Relaxed structures from a DFT study of In on Si's site at the coherent twin boundary on (111) in Si (Fd-3m)

They can include metastable forms, forms that only their symmetry keeps from distorting, and reference structures, such as a clean host or a free molecule. Many lattices were held, and may come from another functional. Learned potentials proposed many of the starting structures, and made any amorphous part.

A periodic cell with the fault and a point defect at one site (1 In and 287 Si atoms, charge -1), relaxed in r2SCAN:
288
Lattice="11.54 -6.6626 0 0 13.3252 0 0 0 37.7229" pbc="T T T"
Si 5.758 -3.326 2.324
Si 9.615 -3.334 2.338
Si 3.844 0 2.338
Si 7.692 -0.001 2.34
Si 1.922 3.329 2.338
Si 5.78 3.337 2.324
Si 9.617 3.331 2.338
Si -0.001 6.649 2.324
Si 3.846 6.662 2.34
Si 7.694 6.663 2.338
Si 1.92 9.994 2.338
Si -0.001 13.324 2.346
Si 7.677 -4.434 3.101
Si 1.923 -1.111 3.134
Si 5.767 -1.109 3.124
Si 9.616 -1.114 3.124
Si -0.001 2.22 3.133
Si 3.861 2.229 3.101
Si 7.695 2.222 3.124
Si 1.923 5.548 3.124
Si 5.772 5.553 3.124
Si 9.616 5.551 3.134
Si -0.001 8.865 3.101
Si 3.843 8.884 3.124
Si 3.86 2.229 5.447
Si 11.538 2.204 5.447
Si 7.677 8.891 5.447
Si 11.538 -4.446 5.491
Si 5.767 -1.109 5.481
Si 9.614 -1.114 5.481
Si 7.695 2.221 5.481
Si 1.923 5.549 5.481
Si 5.77 5.554 5.48
Si 9.618 5.553 5.491
Si 3.842 8.883 5.481
Si 1.919 12.216 5.491
Si 9.584 -5.535 6.244
Si 1.953 1.128 6.244
Si 11.539 4.406 6.244
Si 3.844 -2.221 6.268
Si 7.688 -2.222 6.262
Si 11.539 -2.223 6.268
Si 5.77 1.114 6.262
Si 9.618 1.106 6.262
Si 3.849 4.441 6.262
Si 7.693 4.442 6.268
Si 1.919 7.769 6.262
Si 5.767 7.776 6.262
Si 9.488 -5.479 8.569
Si 7.669 -2.199 8.62
Si 11.538 -2.235 8.624
Si 5.799 1.118 8.62
Si 9.605 1.08 8.62
Si 2.048 1.183 8.57
Si 11.538 4.295 8.57
Si 7.704 4.448 8.625
Si 3.867 4.464 8.62
Si 1.93 7.742 8.62
Si 5.737 7.78 8.62
Si 3.833 11.111 8.624
In 11.538 -6.663 9.417
Si 9.578 -3.306 9.394
Si 3.885 0.018 9.394
Si 7.691 0 9.403
Si 11.538 -0.011 9.4
Si 5.779 3.337 9.4
Si 9.611 3.287 9.394
Si 1.958 3.356 9.394
Si 3.845 6.662 9.403
Si 7.652 6.681 9.394
Si 1.925 9.95 9.394
Si 5.758 9.999 9.4
Si 5.767 -3.33 11.777
Si 9.613 -3.34 11.774
Si 3.838 0.006 11.774
Si 7.692 0 11.78
Si 11.538 -0.001 11.778
Si 1.924 3.322 11.774
Si 5.77 3.332 11.777
Si 9.624 3.334 11.774
Si 3.845 6.663 11.78
Si 7.698 6.669 11.774
Si 1.913 9.997 11.774
Si 11.538 -6.663 11.949
Si 3.841 -2.219 12.559
Si 7.694 -2.224 12.566
Si 11.538 -2.225 12.559
Si 1.93 1.115 12.612
Si 5.764 1.11 12.566
Si 9.616 1.114 12.566
Si 3.842 4.439 12.566
Si 7.695 4.444 12.559
Si 11.538 4.432 12.612
Si 1.921 7.777 12.566
Si 5.772 7.772 12.566
Si 9.606 7.778 12.611
Si 3.843 -2.219 14.916
Si 7.69 -2.221 14.922
Si 5.77 1.114 14.922
Si 9.618 1.109 14.922
Si -0.001 4.439 14.916
Si 3.849 4.442 14.922
Si 7.695 4.444 14.916
Si 1.921 7.771 14.922
Si 5.768 7.777 14.922
Si 9.593 -5.539 14.95
Si 1.945 1.124 14.951
Si -0.001 11.078 14.95
Si 7.678 -4.433 15.732
Si 11.539 -4.442 15.708
Si 1.922 -1.11 15.708
Si 5.767 -1.109 15.704
Si 9.616 -1.113 15.704
Si 3.86 2.23 15.732
Si 7.695 2.222 15.704
Si 1.922 5.55 15.704
Si 5.771 5.554 15.704
Si 9.616 5.553 15.708
Si -0.001 8.867 15.732
Si 3.843 8.885 15.704
Si 7.683 -4.435 18.079
Si 1.925 -1.11 18.062
Si 5.769 -1.109 18.06
Si 9.617 -1.111 18.06
Si 0 2.224 18.062
Si 3.857 2.228 18.08
Si 7.695 2.223 18.061
Si 1.923 5.552 18.06
Si 5.772 5.554 18.06
Si 9.615 5.552 18.062
Si 0 8.873 18.08
Si 3.845 8.885 18.061
Si 0 0.001 18.845
Si 7.693 0.001 18.845
Si 3.846 6.663 18.845
Si 5.762 -3.326 18.857
Si 9.616 -3.33 18.85
Si 3.847 0.001 18.85
Si 1.924 3.332 18.85
Si 5.777 3.337 18.857
Si 9.617 3.331 18.85
Si 0 6.655 18.857
Si 7.692 6.664 18.85
Si 1.923 9.994 18.85
Si 5.766 -3.328 21.209
Si 9.617 -3.329 21.204
Si 0.001 0.001 21.2
Si 3.848 0.001 21.204
Si 7.694 0.001 21.201
Si 1.924 3.333 21.204
Si 5.775 3.335 21.209
Si 9.617 3.332 21.204
Si 0.001 6.659 21.209
Si 3.847 6.664 21.201
Si 7.694 6.664 21.204
Si 1.925 9.995 21.204
Si 9.617 -5.551 21.987
Si 3.845 -2.218 21.994
Si 7.693 -2.219 21.989
Si 1.924 1.112 21.988
Si 5.771 1.112 21.988
Si 9.617 1.111 21.988
Si 0 4.44 21.994
Si 3.848 4.444 21.989
Si 7.696 4.444 21.994
Si 1.924 7.773 21.988
Si 5.77 7.774 21.989
Si 0.001 11.106 21.987
Si 9.618 -5.551 24.342
Si 3.847 -2.219 24.346
Si 7.694 -2.219 24.343
Si 1.924 1.111 24.342
Si 5.772 1.111 24.343
Si 9.617 1.111 24.343
Si 0.001 4.441 24.346
Si 3.848 4.443 24.343
Si 7.696 4.443 24.346
Si 1.925 7.774 24.343
Si 5.771 7.774 24.343
Si 0.001 11.106 24.342
Si 7.694 -4.441 25.126
Si 1.923 -1.109 25.129
Si 5.771 -1.109 25.128
Si 9.617 -1.109 25.128
Si 0.001 2.221 25.129
Si 3.848 2.222 25.126
Si 7.694 2.222 25.128
Si 1.924 5.553 25.128
Si 5.771 5.553 25.128
Si 9.619 5.554 25.128
Si 0.001 8.884 25.126
Si 3.848 8.884 25.128
Si 7.695 -4.441 27.479
Si 1.925 -1.11 27.48
Si 5.772 -1.11 27.48
Si 9.618 -1.11 27.48
Si 0.002 2.221 27.48
Si 3.848 2.221 27.479
Si 7.695 2.221 27.48
Si 1.925 5.553 27.48
Si 5.772 5.553 27.48
Si 9.619 5.553 27.48
Si 0.002 8.884 27.479
Si 3.848 8.884 27.48
Si 5.772 -3.331 28.268
Si 9.618 -3.331 28.268
Si 0.001 0.001 28.268
Si 3.848 0.001 28.268
Si 7.695 0.001 28.268
Si 1.925 3.332 28.268
Si 5.771 3.332 28.268
Si 9.618 3.332 28.268
Si 0.001 6.664 28.268
Si 3.848 6.663 28.268
Si 7.695 6.663 28.268
Si 1.925 9.994 28.268
Si 5.772 -3.331 30.641
Si 9.618 -3.331 30.641
Si 0.001 0 30.639
Si 3.848 0 30.641
Si 7.695 0 30.64
Si 1.925 3.331 30.641
Si 5.771 3.331 30.641
Si 9.618 3.331 30.641
Si 0.001 6.663 30.641
Si 3.848 6.663 30.64
Si 7.695 6.663 30.641
Si 1.925 9.994 30.641
Si 7.695 -4.442 31.43
Si 1.924 -1.11 31.428
Si 5.772 -1.11 31.429
Si 9.618 -1.11 31.429
Si 0.002 2.22 31.428
Si 3.848 2.221 31.43
Si 7.695 2.221 31.429
Si 1.925 5.553 31.429
Si 5.771 5.553 31.429
Si 9.619 5.553 31.428
Si 0.002 8.884 31.43
Si 3.848 8.883 31.429
Si 7.694 -4.442 33.783
Si 1.922 -1.11 33.779
Si 5.771 -1.111 33.781
Si 9.617 -1.111 33.781
Si 0.001 2.219 33.779
Si 3.847 2.22 33.783
Si 7.694 2.22 33.781
Si 1.924 5.552 33.781
Si 5.77 5.552 33.781
Si 9.619 5.553 33.779
Si 0.001 8.884 33.783
Si 3.847 8.883 33.781
Si 9.618 -5.553 34.567
Si 3.846 -2.22 34.561
Si 7.694 -2.221 34.567
Si 1.924 1.11 34.567
Si 5.771 1.11 34.567
Si 9.617 1.11 34.567
Si 0.001 4.439 34.561
Si 3.847 4.442 34.566
Si 7.696 4.443 34.561
Si 1.925 7.773 34.567
Si 5.771 7.772 34.567
Si 0.001 11.105 34.567
Si 9.617 -5.553 36.922
Si 3.842 -2.219 36.913
Si 7.693 -2.221 36.921
Si 1.922 1.109 36.922
Si 5.77 1.11 36.921
Si 9.616 1.109 36.921
Si 0 4.436 36.913
Si 3.847 4.441 36.921
Si 7.697 4.444 36.913
Si 1.923 7.772 36.921
Si 5.77 7.773 36.921
Si 0 11.105 36.922
Si 5.763 -3.328 37.697
Si 9.617 -3.332 37.706
Si 0 0 37.712
Si 3.846 -0.001 37.706
Si 7.693 -0.001 37.708
Si 1.923 3.331 37.706
Si 5.777 3.335 37.696
Si 9.616 3.332 37.706
Si 0 6.654 37.696
Si 3.847 6.662 37.708
Si 7.694 6.661 37.706
Si 1.924 9.994 37.706

A periodic cell with the fault and a point defect at one site (1 In and 287 Si atoms, charge -1), relaxed in r2SCAN:
288
Lattice="11.54 -6.6626 0 0 13.3252 0 0 0 37.7229" pbc="T T T"
Si 5.768 -3.331 2.341
Si 9.602 -3.324 2.313
Si -0.001 0 2.339
Si 3.846 0 2.339
Si 7.692 0.001 2.341
Si 1.922 3.331 2.339
Si 5.783 3.339 2.313
Si 9.617 3.331 2.341
Si -0.001 6.661 2.341
Si 3.846 6.661 2.341
Si 7.693 6.663 2.341
Si 1.923 9.978 2.313
Si 7.693 -4.44 3.124
Si 11.516 -4.429 3.097
Si 5.769 -1.11 3.129
Si 9.615 -1.112 3.124
Si 3.869 2.234 3.097
Si 7.692 2.223 3.124
Si 1.923 5.552 3.129
Si 5.771 5.551 3.124
Si 9.617 5.552 3.129
Si 0.002 8.883 3.124
Si 3.844 8.883 3.124
Si 1.923 12.188 3.097
Si 11.528 -4.436 5.439
Si 3.856 2.226 5.439
Si 1.922 12.202 5.439
Si 7.699 -4.445 5.483
Si 5.771 -1.112 5.487
Si 9.621 -1.115 5.482
Si 7.685 2.217 5.482
Si 5.763 5.548 5.482
Si 1.922 5.554 5.487
Si 9.613 5.551 5.487
Si -0.001 8.89 5.483
Si 3.845 8.89 5.483
Si 1.922 1.11 6.097
Si 9.623 -5.554 6.272
Si 3.843 -2.215 6.272
Si 7.697 -2.224 6.269
Si 5.762 1.109 6.272
Si 9.615 1.11 6.259
Si 0.004 4.436 6.272
Si 3.841 4.436 6.272
Si 7.688 4.439 6.269
Si 1.922 7.778 6.269
Si 5.769 7.773 6.259
Si 0.001 11.111 6.272
Si 7.701 -2.227 8.627
Si 11.533 -2.181 8.633
In 1.922 1.11 8.611
Si 5.806 1.094 8.633
Si 9.615 1.11 8.614
Si 7.682 4.435 8.627
Si 11.505 4.416 8.633
Si 3.85 4.482 8.633
Si 1.922 7.783 8.627
Si 5.768 7.772 8.614
Si 9.577 7.756 8.633
Si 3.878 11.079 8.633
Si 9.626 -3.338 9.407
Si 7.724 -0.005 9.4
Si 11.527 0.029 9.401
Si 5.758 3.324 9.407
Si 9.595 3.305 9.4
Si 3.857 6.692 9.401
Si 7.66 6.657 9.4
Si 1.922 10.006 9.408
Si 5.788 9.968 9.4
Si 3.975 -0.076 9.462
Si 1.922 3.481 9.462
Si 11.409 6.587 9.462
Si 9.62 -3.335 11.785
Si 3.871 -0.015 11.806
Si 7.696 -0.001 11.778
Si 11.537 0.003 11.778
Si 5.764 3.328 11.786
Si 9.612 3.328 11.778
Si 1.922 3.36 11.806
Si 11.513 6.647 11.806
Si 3.847 6.666 11.778
Si 7.688 6.661 11.778
Si 1.922 9.999 11.786
Si 5.771 9.99 11.778
Si 1.922 1.11 12.542
Si 7.694 -2.223 12.567
Si 11.534 -2.213 12.585
Si 5.777 1.109 12.586
Si 9.615 1.11 12.571
Si 3.849 4.449 12.585
Si 7.689 4.44 12.567
Si 11.533 4.433 12.585
Si 1.922 7.775 12.567
Si 5.768 7.772 12.571
Si 9.606 7.772 12.585
Si 3.85 11.096 12.586
Si 7.692 -2.221 14.923
Si 11.531 -2.216 14.933
Si 1.922 1.11 14.9
Si 5.777 1.114 14.933
Si 9.615 1.11 14.926
Si 3.853 4.446 14.933
Si 7.693 4.442 14.923
Si 11.538 4.432 14.933
Si 1.922 7.772 14.923
Si 5.769 7.773 14.926
Si 9.608 7.777 14.933
Si 3.846 11.095 14.933
Si 7.687 -4.439 15.716
Si 1.922 -1.108 15.702
Si 5.769 -1.111 15.709
Si 9.61 -1.108 15.716
Si 0.001 2.219 15.702
Si 3.843 2.219 15.702
Si 7.697 2.224 15.716
Si 1.922 5.552 15.709
Si 5.774 5.554 15.716
Si 9.615 5.552 15.709
Si -0.001 8.877 15.716
Si 3.845 8.877 15.716
Si 7.69 -4.44 18.069
Si 1.923 -1.109 18.058
Si 5.77 -1.11 18.063
Si 9.613 -1.109 18.068
Si 0.001 2.22 18.058
Si 3.846 2.22 18.058
Si 7.696 2.223 18.069
Si 1.923 5.552 18.063
Si 5.773 5.554 18.068
Si 9.616 5.552 18.063
Si 0 8.88 18.069
Si 3.846 8.88 18.068
Si 9.617 -3.332 18.847
Si 0 0 18.846
Si 3.846 0 18.846
Si 1.923 3.33 18.846
Si 5.768 3.331 18.848
Si 1.923 9.995 18.847
Si 5.767 -3.33 18.852
Si 7.691 0.001 18.852
Si 9.618 3.332 18.852
Si -0.001 6.66 18.852
Si 3.846 6.66 18.852
Si 7.694 6.664 18.852
Si 5.769 -3.33 21.206
Si 9.618 -3.331 21.202
Si 0.001 0.001 21.201
Si 3.847 0.001 21.201
Si 7.693 0.001 21.205
Si 1.924 3.331 21.201
Si 5.77 3.331 21.202
Si 9.618 3.332 21.205
Si 0 6.662 21.206
Si 3.847 6.662 21.205
Si 7.695 6.664 21.205
Si 1.924 9.995 21.202
Si 9.618 -5.552 21.989
Si 3.846 -2.22 21.989
Si 7.694 -2.221 21.988
Si 1.923 1.111 21.987
Si 5.769 1.111 21.989
Si 9.617 1.111 21.989
Si 0.001 4.441 21.989
Si 3.846 4.441 21.989
Si 7.693 4.442 21.988
Si 1.923 7.774 21.988
Si 5.77 7.773 21.989
Si 0.001 11.106 21.989
Si 9.618 -5.552 24.342
Si 3.847 -2.22 24.342
Si 7.695 -2.22 24.342
Si 1.924 1.111 24.341
Si 5.77 1.111 24.342
Si 9.618 1.111 24.343
Si 0.001 4.442 24.342
Si 3.847 4.442 24.342
Si 7.694 4.442 24.342
Si 1.924 7.774 24.342
Si 5.771 7.774 24.343
Si 0.001 11.105 24.342
Si 7.695 -4.441 25.126
Si 1.924 -1.11 25.127
Si 5.771 -1.11 25.126
Si 9.618 -1.11 25.127
Si 0.001 2.221 25.127
Si 3.847 2.221 25.127
Si 7.694 2.221 25.127
Si 1.924 5.553 25.126
Si 5.771 5.552 25.127
Si 9.617 5.553 25.126
Si 0.001 8.884 25.127
Si 3.847 8.884 25.126
Si 7.696 -4.441 27.478
Si 1.925 -1.109 27.478
Si 5.772 -1.11 27.478
Si 9.619 -1.11 27.478
Si 0.002 2.222 27.479
Si 3.848 2.222 27.479
Si 7.695 2.222 27.478
Si 1.925 5.553 27.478
Si 5.772 5.553 27.478
Si 9.619 5.553 27.478
Si 0.002 8.885 27.478
Si 3.848 8.885 27.478
Si 5.772 -3.331 28.266
Si 9.618 -3.331 28.267
Si 0.002 0.001 28.267
Si 3.848 0.001 28.266
Si 7.695 0.001 28.266
Si 1.925 3.332 28.266
Si 5.771 3.332 28.268
Si 9.618 3.332 28.266
Si 0.001 6.664 28.266
Si 3.848 6.664 28.266
Si 7.695 6.663 28.266
Si 1.925 9.995 28.267
Si 5.772 -3.331 30.639
Si 9.619 -3.331 30.641
Si 0.003 0.001 30.639
Si 3.847 0.001 30.639
Si 7.695 0.001 30.639
Si 1.925 3.331 30.639
Si 5.772 3.332 30.641
Si 9.618 3.332 30.639
Si 0.002 6.663 30.639
Si 3.849 6.663 30.639
Si 7.695 6.663 30.639
Si 1.925 9.995 30.64
Si 7.695 -4.441 31.428
Si 1.925 -1.109 31.429
Si 5.771 -1.109 31.424
Si 9.619 -1.109 31.428
Si 0.002 2.222 31.429
Si 3.848 2.222 31.429
Si 7.696 2.222 31.428
Si 1.925 5.552 31.425
Si 5.772 5.554 31.428
Si 9.62 5.554 31.424
Si 0.002 8.884 31.428
Si 3.849 8.884 31.428
Si 7.694 -4.441 33.78
Si 1.924 -1.11 33.782
Si 5.768 -1.109 33.775
Si 9.617 -1.109 33.78
Si 0.001 2.221 33.782
Si 3.847 2.221 33.782
Si 7.695 2.221 33.78
Si 1.924 5.55 33.775
Si 5.772 5.553 33.78
Si 9.62 5.554 33.775
Si 0.001 8.883 33.78
Si 3.848 8.883 33.78
Si 9.617 -5.552 34.564
Si 3.849 -2.22 34.564
Si 7.69 -2.218 34.559
Si 1.925 1.111 34.569
Si 5.772 1.111 34.564
Si 9.618 1.111 34.567
Si 0.001 4.443 34.564
Si 3.848 4.443 34.564
Si 7.699 4.445 34.559
Si 1.925 7.769 34.559
Si 5.771 7.774 34.567
Si 0.001 11.105 34.564
Si 9.616 -5.552 36.918
Si 3.847 -2.221 36.918
Si 7.686 -2.217 36.911
Si 1.923 1.111 36.924
Si 5.771 1.111 36.918
Si 9.617 1.11 36.922
Si -0.001 4.442 36.918
Si 3.847 4.442 36.918
Si 7.701 4.446 36.911
Si 1.923 7.765 36.911
Si 5.77 7.773 36.922
Si 0 11.104 36.918
Si 5.769 -3.331 37.707
Si 9.607 -3.326 37.688
Si 3.849 -0.001 37.707
Si 7.693 0.001 37.707
Si 1.924 3.334 37.707
Si 5.78 3.337 37.688
Si 9.618 3.332 37.707
Si 0 6.662 37.707
Si 3.847 6.662 37.707
Si 7.695 6.663 37.707
Si 11.539 6.662 37.707
Si 1.924 9.983 37.688

A periodic cell with the fault and a point defect at one site (1 In and 287 Si atoms, charge -1), relaxed in r2SCAN:
288
Lattice="11.54 -6.6626 0 0 13.3252 0 0 0 37.7229" pbc="T T T"
Si 9.599 -3.322 2.303
Si 0.003 0.002 2.349
Si 3.843 0.002 2.349
Si 7.691 0.002 2.34
Si 11.538 -0.003 2.341
Si 1.923 3.327 2.349
Si 5.786 3.34 2.303
Si 9.619 3.331 2.34
Si 3.848 6.66 2.34
Si 7.694 6.665 2.34
Si 1.923 9.975 2.303
Si 5.766 9.993 2.341
Si 7.691 -4.438 3.123
Si 11.506 -4.423 3.099
Si 5.768 -1.11 3.127
Si 9.612 -1.112 3.123
Si 3.88 2.24 3.099
Si 7.694 2.225 3.123
Si 1.923 5.55 3.127
Si 5.774 5.551 3.123
Si 9.618 5.552 3.127
Si 0.002 8.88 3.123
Si 3.843 8.88 3.123
Si 1.923 12.176 3.099
Si 11.408 -4.367 5.426
Si 3.975 2.296 5.426
Si 1.922 12.064 5.426
Si 5.759 -1.105 5.485
Si 9.595 -1.09 5.484
Si 7.72 2.228 5.484
Si 11.53 2.193 5.484
Si 1.922 5.541 5.485
Si 5.789 5.573 5.484
Si 9.625 5.558 5.485
Si 3.853 8.855 5.484
Si 7.663 8.89 5.484
In 1.922 1.11 6.249
Si 7.683 -2.216 6.261
Si 11.506 -2.196 6.254
Si 5.807 1.126 6.254
Si 9.615 1.11 6.26
Si 7.701 4.447 6.261
Si 11.533 4.401 6.253
Si 3.878 4.466 6.254
Si 1.922 7.763 6.261
Si 5.769 7.773 6.26
Si 9.577 7.789 6.254
Si 3.851 11.063 6.254
Si 9.623 -5.551 8.615
Si 3.839 -2.215 8.615
Si 7.688 -2.219 8.618
Si 5.76 1.112 8.615
Si 9.615 1.11 8.617
Si 0 4.434 8.615
Si 3.842 4.434 8.615
Si 7.694 4.443 8.618
Si 1.921 7.769 8.618
Si 5.768 7.773 8.616
Si 0.003 11.11 8.615
Si 1.921 1.11 8.763
Si 9.613 -3.331 9.406
Si 3.851 -0.004 9.447
Si 7.687 0.005 9.403
Si 11.536 -0.007 9.403
Si 1.921 3.339 9.447
Si 5.769 3.332 9.406
Si 9.621 3.333 9.403
Si 3.847 6.656 9.403
Si 7.696 6.667 9.403
Si 11.532 6.659 9.447
Si 1.921 9.992 9.406
Si 5.761 9.996 9.403
Si 9.617 -3.332 11.783
Si 3.863 -0.01 11.81
Si 7.692 0 11.78
Si 11.538 0.001 11.78
Si 5.766 3.33 11.783
Si 9.614 3.331 11.78
Si 1.921 3.353 11.809
Si 3.845 6.663 11.78
Si 7.691 6.663 11.78
Si 11.52 6.652 11.809
Si 1.922 9.996 11.783
Si 5.768 9.993 11.78
Si 7.692 -2.221 12.568
Si 11.532 -2.215 12.584
Si 1.921 1.111 12.564
Si 5.776 1.112 12.584
Si 9.614 1.111 12.569
Si 3.85 4.448 12.584
Si 7.69 4.441 12.569
Si 11.536 4.434 12.584
Si 1.921 7.774 12.569
Si 5.768 7.773 12.568
Si 9.607 7.775 12.584
Si 3.847 11.096 12.584
Si 9.61 -5.548 14.933
Si 7.691 -2.22 14.923
Si 11.533 -2.218 14.933
Si 1.922 1.111 14.917
Si 5.774 1.114 14.933
Si 9.615 1.111 14.923
Si 3.851 4.445 14.933
Si 7.693 4.443 14.923
Si 1.922 7.773 14.923
Si 5.769 7.773 14.923
Si -0.001 11.098 14.933
Si 3.845 11.098 14.933
Si 7.688 -4.439 15.714
Si 1.922 -1.109 15.709
Si 5.769 -1.11 15.71
Si 9.611 -1.108 15.714
Si -0.001 2.221 15.709
Si 3.844 2.221 15.709
Si 7.696 2.224 15.714
Si 11.539 2.217 15.714
Si 1.922 5.552 15.71
Si 5.772 5.555 15.714
Si 9.615 5.552 15.71
Si 3.845 8.879 15.714
Si 7.691 -4.44 18.067
Si 1.923 -1.11 18.063
Si 5.77 -1.11 18.064
Si 9.614 -1.109 18.067
Si 0 2.221 18.063
Si 3.846 2.221 18.063
Si 7.695 2.223 18.067
Si 1.923 5.553 18.064
Si 5.772 5.554 18.067
Si 9.616 5.552 18.064
Si 0 8.881 18.067
Si 3.846 8.881 18.067
Si 9.616 -3.331 18.849
Si -0.001 0 18.849
Si 3.846 0 18.849
Si 1.923 3.331 18.849
Si 5.769 3.332 18.849
Si 1.923 9.994 18.849
Si 5.768 -3.331 18.852
Si 7.691 0.001 18.852
Si 9.618 3.332 18.852
Si -0.001 6.661 18.852
Si 3.846 6.661 18.852
Si 7.694 6.664 18.852
Si 5.77 -3.331 21.205
Si 9.617 -3.331 21.203
Si 0 0 21.203
Si 3.847 0 21.203
Si 7.693 0 21.205
Si 1.924 3.331 21.203
Si 5.77 3.331 21.203
Si 9.618 3.332 21.205
Si 0 6.662 21.205
Si 3.847 6.662 21.205
Si 7.694 6.663 21.205
Si 1.924 9.994 21.203
Si 9.617 -5.552 21.989
Si 3.846 -2.221 21.989
Si 7.694 -2.221 21.989
Si 1.924 1.11 21.988
Si 5.77 1.111 21.989
Si 9.617 1.11 21.989
Si 0 4.441 21.989
Si 3.847 4.441 21.989
Si 7.693 4.442 21.989
Si 1.924 7.773 21.989
Si 5.77 7.773 21.989
Si 0.001 11.105 21.989
Si 9.618 -5.553 24.343
Si 3.848 -2.221 24.343
Si 7.695 -2.221 24.342
Si 1.925 1.11 24.342
Si 5.771 1.11 24.343
Si 9.618 1.11 24.343
Si 0.001 4.441 24.343
Si 3.848 4.441 24.343
Si 7.695 4.441 24.342
Si 1.925 7.773 24.342
Si 5.771 7.773 24.343
Si 0.002 11.104 24.343
Si 7.695 -4.442 25.127
Si 1.924 -1.111 25.127
Si 5.771 -1.111 25.127
Si 9.618 -1.111 25.127
Si 0.001 2.22 25.127
Si 3.848 2.22 25.127
Si 7.694 2.22 25.127
Si 1.924 5.552 25.127
Si 5.771 5.552 25.127
Si 9.618 5.552 25.127
Si 0.001 8.883 25.127
Si 3.848 8.883 25.127
Si 7.696 -4.442 27.479
Si 1.925 -1.111 27.478
Si 5.772 -1.111 27.479
Si 9.619 -1.111 27.479
Si 0.002 2.22 27.478
Si 3.849 2.22 27.478
Si 7.695 2.22 27.479
Si 1.925 5.552 27.479
Si 5.772 5.551 27.479
Si 9.619 5.552 27.479
Si 0.002 8.883 27.479
Si 3.849 8.883 27.478
Si 5.772 -3.332 28.266
Si 9.619 -3.332 28.268
Si 0.002 0 28.266
Si 3.848 0 28.266
Si 7.695 -0.001 28.266
Si 1.925 3.33 28.266
Si 5.772 3.331 28.268
Si 9.618 3.33 28.266
Si 0.002 6.662 28.267
Si 3.849 6.662 28.266
Si 7.695 6.662 28.266
Si 1.925 9.993 28.268
Si 5.772 -3.332 30.639
Si 9.619 -3.332 30.641
Si 0.004 0 30.638
Si 3.847 0 30.638
Si 7.696 -0.001 30.639
Si 1.925 3.329 30.638
Si 5.771 3.33 30.641
Si 9.619 3.33 30.639
Si 0.002 6.662 30.639
Si 3.849 6.662 30.639
Si 7.695 6.662 30.639
Si 1.925 9.994 30.641
Si 7.695 -4.443 31.428
Si 1.926 -1.11 31.429
Si 5.77 -1.11 31.423
Si 9.619 -1.111 31.428
Si 0.003 2.22 31.43
Si 3.848 2.22 31.43
Si 7.696 2.22 31.428
Si 1.926 5.55 31.423
Si 5.772 5.552 31.428
Si 9.621 5.553 31.423
Si 0.002 8.883 31.428
Si 3.849 8.883 31.428
Si 7.694 -4.442 33.781
Si 1.925 -1.11 33.783
Si 5.767 -1.109 33.773
Si 9.617 -1.111 33.781
Si 0.002 2.22 33.783
Si 3.847 2.22 33.783
Si 7.695 2.22 33.781
Si 1.925 5.546 33.773
Si 5.772 5.552 33.781
Si 9.622 5.554 33.773
Si 0.001 8.882 33.781
Si 3.848 8.882 33.781
Si 9.618 -5.553 34.565
Si 3.848 -2.221 34.565
Si 7.688 -2.218 34.555
Si 1.925 1.11 34.571
Si 5.771 1.109 34.565
Si 9.618 1.11 34.567
Si 0.002 4.441 34.565
Si 3.847 4.441 34.565
Si 7.702 4.445 34.555
Si 1.925 7.764 34.555
Si 5.771 7.773 34.567
Si 0.001 11.104 34.565
Si 9.618 -5.551 36.919
Si 3.845 -2.221 36.919
Si 7.681 -2.215 36.906
Si 1.924 1.11 36.928
Si 5.769 1.111 36.919
Si 9.617 1.11 36.922
Si 0 4.439 36.919
Si 3.847 4.439 36.919
Si 7.706 4.448 36.905
Si 1.924 7.758 36.906
Si 5.77 7.772 36.922
Si 0.002 11.104 36.92
Si 5.767 -3.331 37.706
Si 9.601 -3.322 37.681
Si 0 -0.001 37.715
Si 3.847 -0.001 37.715
Si 7.691 0.002 37.706
Si 1.924 3.331 37.715
Si 5.787 3.34 37.681
Si 9.62 3.332 37.706
Si 0 6.659 37.706
Si 3.848 6.659 37.706
Si 7.696 6.664 37.706
Si 1.924 9.974 37.681
